Relaxed structures: MoSi2N4 on Cu2WS4

In the stack, the two sheets are strained by up to about 3% to share a cell.

The stack (Cu8Mo15N60S16Si30W4), relaxed in r2SCAN+rVV10:
133
Lattice="10.6087 0 0 0.197 10.6068 0 0 0 26.7187" pbc="T T F"
S 1.294 1.271 6.971
S 6.595 1.267 6.976
S 4.11 4.035 6.976
S 9.414 4.038 6.973
S 1.39 6.571 6.976
S 6.694 6.57 6.974
S 4.211 9.336 6.973
S 9.515 9.34 6.975
W 0.002 0.003 8.277
Cu 2.653 0 8.3
Cu 7.956 0 8.307
Cu 0.049 2.653 8.301
Cu 5.353 2.651 8.308
Cu 2.75 5.303 8.308
W 5.403 5.303 8.279
Cu 8.054 5.304 8.307
W 10.704 5.304 8.281
Cu 0.147 7.955 8.307
Cu 5.453 7.954 8.306
W 5.502 10.604 8.28
S 4.04 1.281 9.597
S 9.347 1.294 9.59
S 1.355 4.018 9.6
S 6.663 4.02 9.603
S 4.144 6.587 9.602
S 9.44 6.592 9.598
S 1.466 9.323 9.59
S 6.766 9.314 9.596
N 9.268 0.63 12.807
N 1.503 1.342 12.785
N 4.345 2.052 12.802
N 7.188 2.752 12.795
N 10.028 3.461 12.788
N 2.266 4.17 12.8
N 5.104 4.876 12.794
N 7.946 5.583 12.79
N 0.183 6.29 12.795
N 3.02 6.999 12.797
N 5.864 7.705 12.79
N 8.707 8.412 12.789
N 0.938 9.117 12.809
N 3.781 9.826 12.786
N 6.624 10.536 12.797
Si 4.792 0.405 13.266
Si 7.634 1.11 13.274
Si 10.477 1.818 13.267
Si 2.71 2.527 13.271
Si 5.553 3.234 13.27
Si 8.394 3.939 13.266
Si 0.628 4.646 13.266
Si 3.47 5.356 13.27
Si 6.311 6.062 13.265
Si 9.154 6.767 13.264
Si 1.387 7.474 13.274
Si 4.229 8.184 13.266
Si 7.071 8.89 13.265
Si 9.913 9.595 13.274
Si 2.147 10.305 13.267
N 4.799 0.41 15.005
N 7.641 1.118 15.01
N 10.485 1.826 15.005
N 2.715 2.532 15.007
N 5.56 3.24 15.007
N 8.401 3.946 15.004
N 0.634 4.653 15.005
N 3.476 5.362 15.007
N 6.318 6.068 15.004
N 9.16 6.775 15.003
N 1.394 7.481 15.01
N 4.236 8.19 15.004
N 7.079 8.896 15.004
N 9.919 9.602 15.01
N 2.156 10.313 15.005
Mo 0.319 0.178 16.24
Mo 3.161 0.885 16.24
Mo 6.002 1.592 16.24
Mo 8.845 2.299 16.24
Mo 1.078 3.006 16.24
Mo 3.92 3.714 16.24
Mo 6.762 4.421 16.24
Mo 9.604 5.127 16.238
Mo 1.837 5.834 16.241
Mo 4.68 6.542 16.239
Mo 7.522 7.249 16.238
Mo 10.363 7.955 16.241
Mo 2.597 8.664 16.24
Mo 5.44 9.37 16.239
Mo 8.281 10.077 16.241
N 4.8 0.411 17.473
N 7.642 1.118 17.474
N 10.483 1.825 17.473
N 2.717 2.533 17.473
N 5.559 3.24 17.474
N 8.401 3.946 17.473
N 0.634 4.654 17.473
N 3.476 5.361 17.473
N 6.318 6.068 17.472
N 9.159 6.774 17.472
N 1.393 7.483 17.474
N 4.236 8.19 17.473
N 7.078 8.896 17.473
N 9.921 9.603 17.474
N 2.155 10.312 17.473
Si 4.793 0.404 19.211
Si 7.635 1.111 19.212
Si 10.477 1.819 19.211
Si 2.71 2.527 19.212
Si 5.552 3.233 19.212
Si 8.394 3.939 19.212
Si 0.627 4.647 19.211
Si 3.469 5.355 19.212
Si 6.311 6.061 19.211
Si 9.153 6.767 19.211
Si 1.387 7.477 19.212
Si 4.229 8.183 19.211
Si 7.072 8.889 19.211
Si 9.914 9.597 19.212
Si 2.148 10.305 19.212
N 9.27 0.634 19.688
N 1.503 1.341 19.687
N 4.345 2.048 19.688
N 7.187 2.754 19.689
N 10.029 3.462 19.687
N 2.262 4.17 19.688
N 5.104 4.876 19.688
N 7.946 5.583 19.688
N 0.18 6.291 19.687
N 3.022 6.998 19.688
N 5.865 7.704 19.687
N 8.707 8.411 19.687
N 0.941 9.12 19.688
N 3.783 9.826 19.687
N 6.624 10.532 19.688
